Relaxed structures: In0.5625Ga0.4375As/In0.5625Al0.4375As0.4375P0.5625 on InP(001)

Each layer is strained to the substrate's lattice, and an alloy is one quasirandom cell.

Bulk In0.5625Al0.4375As0.4375P0.5625, strained in its (001) plane (7 Al, 7 As, 9 In and 9 P atoms), relaxed in r2SCAN+rVV10:
32
Lattice="8.3226 0 0 0 8.3226 0 0 0 11.3278" pbc="T T T"
Al 4.244 0.026 0.613
In 4.192 4.131 0.656
In 8.282 4.158 0.71
Al 8.23 8.312 0.655
As 2.093 8.314 1.877
P 6.218 0.11 2.001
P 2.106 4.168 2.084
P 6.203 4.061 2.197
Al 6.177 2.039 3.455
In 2.143 2.063 3.498
In 2.155 6.258 3.51
In 6.184 6.295 3.468
As 8.202 2.083 4.837
P 4.29 1.981 4.932
As 8.317 6.228 4.962
P 4.185 6.338 5.045
Al 4.212 0.023 6.331
In 8.285 0.036 6.431
In 4.24 4.136 6.393
In 8.239 4.115 6.483
As 2.208 0.111 7.765
As 2.104 4.068 7.921
As 6.12 8.315 7.895
P 6.21 4.17 8.035
Al 6.176 2.087 9.234
Al 2.154 2.033 9.273
Al 6.217 6.24 9.282
In 2.099 6.305 9.307
As 8.31 1.981 10.526
P 4.18 1.99 10.562
P 8.194 6.333 10.642
P 4.286 6.33 10.666

A superlattice of the two layers (10 Al, 34 As, 11 Ga, 27 In and 14 P atoms), relaxed in r2SCAN:
96
Lattice="8.3226 0 0 0 8.3226 0 0 0 34.7148" pbc="T T T"
Ga 4.216 4.153 0.703
In 4.203 0.01 0.787
In 8.286 4.146 0.764
In 8.286 0.008 0.873
As 2.196 4.211 2.14
As 6.141 4.151 2.269
As 2.106 8.249 2.347
As 6.218 0.01 2.461
Ga 2.116 6.165 3.647
In 2.108 2.139 3.749
Ga 6.211 2.144 3.735
Ga 6.217 6.181 3.701
As 0.011 6.133 5.022
As 4.156 6.143 5.071
As 4.273 2.176 5.218
As 8.211 2.182 5.165
Ga 4.195 4.206 6.582
Ga 8.288 4.203 6.556
In 4.195 8.277 6.601
In 8.283 8.277 6.585
As 2.078 4.172 7.876
As 6.244 4.271 7.992
As 2.085 0.01 8.105
As 6.231 8.218 8.22
In 2.107 2.166 9.568
In 6.224 2.154 9.577
In 2.105 6.177 9.561
Ga 6.228 6.172 9.562
As 8.22 6.191 10.972
As 0.009 2.118 11.105
As 4.273 6.112 11.068
As 4.161 2.221 11.2
In 8.281 8.272 12.541
In 4.199 8.286 12.552
Ga 4.202 4.214 12.654
In 8.298 4.205 12.655
As 2.179 4.293 14.087
As 2.073 8.194 14.058
As 6.156 4.174 14.178
As 6.246 8.321 14.171
In 2.087 2.061 15.484
Ga 6.228 2.072 15.522
Ga 6.229 6.261 15.541
Ga 2.092 6.27 15.566
As 4.182 6.34 16.929
As 8.298 6.308 16.93
As 4.251 1.988 16.951
As 8.226 2.02 16.951
Al 4.235 0.007 18.376
Al 8.236 0.009 18.366
In 4.191 4.162 18.395
In 8.281 4.159 18.472
As 2.082 0.005 19.625
P 6.227 0.08 19.737
P 2.11 4.161 19.838
P 6.197 4.077 19.948
Al 6.173 2.034 21.184
In 6.192 6.292 21.241
In 2.146 2.065 21.261
In 2.144 6.259 21.253
As 8.192 2.081 22.582
P 4.298 1.976 22.681
As 0 6.228 22.728
P 4.176 6.337 22.794
Al 4.21 0.02 24.08
In 4.239 4.134 24.147
In 8.28 0.041 24.187
In 8.237 4.107 24.238
As 2.208 0.111 25.515
As 6.112 8.312 25.646
As 2.102 4.064 25.68
P 6.21 4.169 25.792
Al 2.154 2.026 27.026
Al 6.172 2.081 26.986
Al 6.214 6.243 27.04
In 2.098 6.309 27.063
P 4.179 1.985 28.314
As 8.308 1.962 28.274
P 4.287 6.328 28.427
P 8.19 6.347 28.401
Al 4.245 0.029 29.698
In 4.191 4.122 29.741
In 8.282 4.152 29.757
Al 8.223 8.315 29.766
As 2.108 8.316 30.973
P 6.195 0.121 31.113
P 2.088 4.164 31.143
P 6.224 4.044 31.257
In 6.177 6.267 32.526
In 2.143 2.079 32.579
Al 6.176 2.063 32.573
In 2.162 6.24 32.586
As 8.219 2.037 33.948
P 4.268 2.152 34.041
As 8.307 6.277 34.008
P 4.197 6.166 34.115
